Relaxed point defects in GeN2 (Pa-3)

Each is one defect in a periodic cell, named by the atoms that it adds and removes. Nearby atoms may have rearranged, and its site needn't be the most stable one. Unless it was free, the lattice is the bulk crystal's, which may come from another functional.

Zr in place of one Ge atom (Ge35N72Zr), loosely relaxed in r2SCAN:
108
Lattice="0 -4.6783 -9.3565 -9.3565 0 4.6783 -4.6783 9.3565 0" pbc="T T T"
Zr -4.741 4.619 -9.213
N -2.751 -2.767 -7.437
N -4.252 -0.424 -7.44
N -4.159 4.185 -7.265
Ge -4.679 -2.341 -7.019
Ge -2.329 -0.004 -7.022
Ge -4.655 2.302 -6.976
Ge -7.06 4.663 -6.998
N -5.1 -4.259 -6.601
N -6.594 -1.909 -6.61
N -1.915 -1.929 -6.598
N -5.091 0.408 -6.601
N -6.59 2.751 -6.606
N -5.088 5.087 -6.597
N -7.369 -4.224 -5.128
N -8.933 -1.874 -5.111
N -4.25 -1.922 -5.099
N -7.424 0.426 -5.103
N -2.757 0.417 -5.106
N -4.259 2.741 -5.077
N -8.927 2.755 -5.104
N -7.433 5.094 -5.094
Ge -7 -2.336 -4.69
Ge -2.335 -2.338 -4.681
Ge -9.345 0.009 -4.689
Ge -4.673 -0.008 -4.676
Ge -11.672 2.322 -4.693
Ge -7.012 2.334 -4.679
Ge -9.355 4.676 -4.677
Ge -4.675 4.674 -4.668
N -5.085 -2.756 -4.257
N -9.781 -2.658 -4.259
N -11.275 -0.42 -4.261
N -6.592 -0.42 -4.265
N -1.919 -0.425 -4.272
N -9.763 1.919 -4.263
N -11.253 4.26 -4.264
N -6.596 4.254 -4.26
N -5.094 6.597 -4.267
N -5.096 1.91 -4.245
N -7.431 -2.764 -2.763
N -8.926 -0.41 -2.76
N -4.26 -0.419 -2.762
N -12.095 1.915 -2.76
N -7.433 1.92 -2.761
N -2.764 1.924 -2.761
N -8.926 4.257 -2.758
N -4.259 4.254 -2.759
N -7.432 6.598 -2.762
Ge -2.338 0.005 -2.36
Ge -4.668 7.004 -2.362
Ge -9.345 -2.316 -2.337
Ge -4.677 -2.336 -2.345
Ge -7.013 0 -2.345
Ge -9.347 2.336 -2.34
Ge -4.681 2.336 -2.339
Ge -11.654 4.674 -2.308
Ge -7.014 4.675 -2.342
N -6.596 -1.922 -1.926
N -9.767 0.42 -1.922
N -5.108 0.417 -1.931
N -11.254 2.746 -1.918
N -6.598 2.758 -1.922
N -1.926 2.757 -1.92
N -9.759 5.096 -1.919
N -5.102 5.092 -1.928
N -6.595 7.438 -1.923
N -4.197 7.338 -0.488
N -8.933 -1.925 -0.428
N -7.434 0.423 -0.429
N -2.824 0.429 -0.43
N -8.934 2.762 -0.426
N -4.267 2.763 -0.42
N -12.104 5.102 -0.405
N -7.437 5.094 -0.423
N -2.752 5.095 -0.418
N -8.952 7.431 -0.434
Ge -9.35 0.002 -0.005
Ge -4.706 0.004 -0.011
Ge -11.689 2.336 0.003
Ge -7.019 2.341 -0.002
Ge -2.352 2.362 -0.001
Ge -9.354 4.675 0.005
Ge -4.68 4.679 -0.002
Ge -11.692 7.015 -0.002
Ge -7.053 6.999 -0.012
N -6.602 -0.418 0.414
N -9.771 1.926 0.409
N -5.105 1.928 0.419
N -11.271 4.255 0.428
N -6.597 4.26 0.416
N -9.78 6.595 0.411
N -5.089 6.613 0.414
N -6.769 8.903 0.434
N -8.937 -0.415 1.888
N -7.434 1.929 1.914
N -8.936 4.262 1.916
N -12.104 6.596 1.907
N -7.43 6.589 1.916
N -8.949 8.937 1.922
Ge -7.013 0.008 2.339
Ge -9.359 2.337 2.327
Ge -11.692 4.678 2.34
Ge -7.018 4.677 2.335
Ge -9.358 7.017 2.332
N -9.789 0.432 2.699
N -11.271 7.436 2.746
N -9.773 5.103 2.751

Zr in place of one Ge atom (Ge35N72Zr, charge -2, atomic moments summing to 1.5 μB), loosely relaxed in r2SCAN:
108
Lattice="0 -4.6783 -9.3565 -9.3565 0 4.6783 -4.6783 9.3565 0" pbc="T T T"
Zr -4.679 4.682 -9.339
N -2.759 -2.765 -7.428
N -4.254 -0.433 -7.431
N -4.183 4.193 -7.279
Ge -4.676 -2.345 -7.015
Ge -2.334 -0.004 -7.025
Ge -4.66 2.327 -7.004
Ge -7.03 4.659 -7.021
N -5.088 -4.259 -6.603
N -6.596 -1.907 -6.609
N -1.924 -1.925 -6.587
N -5.091 0.407 -6.597
N -6.591 2.743 -6.595
N -5.085 5.082 -6.563
N -7.292 -4.221 -5.138
N -8.942 -1.866 -5.095
N -4.25 -1.92 -5.091
N -7.422 0.423 -5.103
N -2.761 0.415 -5.109
N -4.255 2.741 -5.072
N -8.918 2.751 -5.1
N -7.428 5.09 -5.095
Ge -7.007 -2.348 -4.688
Ge -2.335 -2.34 -4.678
Ge -9.35 0.012 -4.682
Ge -4.676 -0.006 -4.679
Ge -11.687 2.327 -4.689
Ge -7.007 2.332 -4.68
Ge -9.337 4.674 -4.676
Ge -4.672 4.674 -4.668
N -5.081 -2.754 -4.251
N -11.279 -0.412 -4.259
N -6.593 -0.423 -4.263
N -1.926 -0.428 -4.275
N -9.76 1.919 -4.264
N -11.205 4.255 -4.26
N -6.594 4.255 -4.253
N -5.094 6.599 -4.257
N -9.826 -2.606 -4.218
N -5.094 1.909 -4.243
N -7.438 -2.765 -2.765
N -8.924 -0.41 -2.753
N -4.265 -0.418 -2.762
N -12.093 1.91 -2.761
N -7.432 1.919 -2.761
N -2.774 1.93 -2.764
N -8.921 4.256 -2.751
N -4.264 4.251 -2.76
N -7.43 6.597 -2.758
Ge -2.346 0.007 -2.352
Ge -9.359 -2.328 -2.341
Ge -7.016 -0.002 -2.346
Ge -9.349 2.339 -2.343
Ge -4.681 2.335 -2.338
Ge -11.681 4.665 -2.326
Ge -7.014 4.676 -2.336
Ge -9.354 7.016 -2.341
Ge -4.67 7.004 -2.34
N -6.599 -1.923 -1.924
N -9.766 0.423 -1.92
N -5.109 0.418 -1.931
N -11.254 2.743 -1.917
N -6.598 2.756 -1.919
N -1.936 2.763 -1.92
N -9.765 5.092 -1.919
N -5.105 5.085 -1.929
N -6.592 7.438 -1.917
N -4.207 7.291 -0.465
N -8.937 -1.926 -0.424
N -7.435 0.419 -0.429
N -2.825 0.42 -0.421
N -8.936 2.764 -0.435
N -4.271 2.757 -0.417
N -12.103 5.102 -0.405
N -7.438 5.097 -0.419
N -2.753 5.091 -0.422
N -8.95 7.427 -0.431
Ge -9.356 0 -0.012
Ge -4.693 -0.001 -0.007
Ge -11.693 2.337 -0.001
Ge -7.022 2.341 -0.002
Ge -2.346 2.352 0.008
Ge -9.354 4.68 -0.001
Ge -4.681 4.665 0.001
Ge -11.696 7.014 -0.003
Ge -7.024 7.022 0.005
N -6.601 -0.416 0.413
N -9.776 1.932 0.394
N -5.112 1.924 0.418
N -11.268 4.259 0.429
N -6.608 4.252 0.421
N -5.088 6.546 0.413
N -9.781 6.594 0.409
N -6.743 8.893 0.456
N -8.945 -0.409 1.877
N -7.438 1.931 1.913
N -8.938 4.266 1.916
N -12.105 6.599 1.906
N -7.434 6.581 1.928
N -8.944 8.934 1.921
Ge -7.003 0.013 2.34
Ge -9.368 2.344 2.326
Ge -11.695 4.679 2.344
Ge -7.015 4.676 2.338
Ge -9.354 7.02 2.333
N -9.836 0.47 2.613
N -9.775 5.108 2.75
N -11.271 7.439 2.746

Zr in place of one Ge atom (Ge35N72Zr, charge -1, atomic moments summing to 0.8 μB), loosely relaxed in r2SCAN:
108
Lattice="0 -4.6783 -9.3565 -9.3565 0 4.6783 -4.6783 9.3565 0" pbc="T T T"
Zr -4.688 4.682 -9.337
N -2.756 -2.765 -7.43
N -4.253 -0.431 -7.432
N -4.182 4.187 -7.287
Ge -4.676 -2.345 -7.014
Ge -2.334 -0.004 -7.024
Ge -4.659 2.327 -6.996
Ge -7.033 4.66 -7.016
N -5.093 -4.262 -6.603
N -6.596 -1.909 -6.605
N -1.921 -1.926 -6.59
N -5.092 0.409 -6.599
N -6.592 2.746 -6.599
N -5.085 5.078 -6.575
N -7.317 -4.227 -5.136
N -8.94 -1.882 -5.1
N -4.252 -1.922 -5.094
N -7.424 0.425 -5.1
N -2.76 0.416 -5.109
N -8.922 2.749 -5.103
N -4.257 2.739 -5.074
N -7.429 5.092 -5.095
Ge -7.003 -2.342 -4.685
Ge -2.335 -2.339 -4.68
Ge -9.347 0.005 -4.685
Ge -4.675 -0.006 -4.68
Ge -11.682 2.323 -4.689
Ge -7.008 2.333 -4.681
Ge -9.342 4.674 -4.675
Ge -4.675 4.673 -4.672
N -5.084 -2.755 -4.251
N -11.279 -0.419 -4.263
N -6.593 -0.423 -4.263
N -1.925 -0.43 -4.279
N -9.762 1.916 -4.264
N -11.221 4.254 -4.264
N -6.597 4.252 -4.254
N -5.093 6.6 -4.257
N -9.816 -2.624 -4.217
N -5.095 1.909 -4.241
N -7.436 -2.765 -2.764
N -8.924 -0.41 -2.754
N -4.261 -0.42 -2.761
N -12.093 1.911 -2.763
N -7.431 1.919 -2.761
N -2.772 1.928 -2.76
N -8.921 4.259 -2.752
N -4.262 4.253 -2.76
N -7.432 6.598 -2.759
Ge -2.341 0.007 -2.36
Ge -9.355 -2.328 -2.338
Ge -7.015 -0.002 -2.345
Ge -9.349 2.339 -2.342
Ge -4.681 2.336 -2.338
Ge -11.682 4.666 -2.321
Ge -7.014 4.677 -2.337
Ge -9.354 7.016 -2.341
Ge -4.672 7.005 -2.344
N -6.598 -1.925 -1.924
N -9.767 0.422 -1.921
N -5.109 0.416 -1.93
N -11.255 2.744 -1.919
N -6.598 2.756 -1.92
N -1.934 2.761 -1.917
N -9.766 5.094 -1.919
N -5.105 5.087 -1.928
N -6.594 7.439 -1.918
N -4.21 7.314 -0.466
N -8.935 -1.927 -0.426
N -7.432 0.423 -0.428
N -2.813 0.422 -0.419
N -8.935 2.765 -0.438
N -4.269 2.76 -0.417
N -12.104 5.104 -0.402
N -7.437 5.098 -0.418
N -2.752 5.095 -0.419
N -8.948 7.429 -0.431
Ge -9.353 0 -0.01
Ge -4.691 0.001 -0.006
Ge -11.693 2.337 -0.001
Ge -7.022 2.341 -0.001
Ge -2.35 2.356 0.008
Ge -9.354 4.679 0
Ge -4.683 4.674 0.003
Ge -11.694 7.014 -0.001
Ge -7.029 7.015 0.002
N -6.6 -0.418 0.413
N -9.773 1.933 0.395
N -5.108 1.926 0.422
N -11.27 4.257 0.429
N -6.605 4.251 0.419
N -9.778 6.596 0.413
N -5.088 6.565 0.417
N -6.73 8.897 0.459
N -8.942 -0.406 1.884
N -7.438 1.929 1.917
N -8.938 4.263 1.918
N -12.107 6.599 1.908
N -7.434 6.584 1.923
N -8.942 8.937 1.924
Ge -7.004 0.012 2.337
Ge -9.368 2.342 2.318
Ge -11.695 4.678 2.343
Ge -7.016 4.677 2.338
Ge -9.356 7.019 2.333
N -9.833 0.473 2.619
N -11.274 7.439 2.748
N -9.777 5.104 2.751
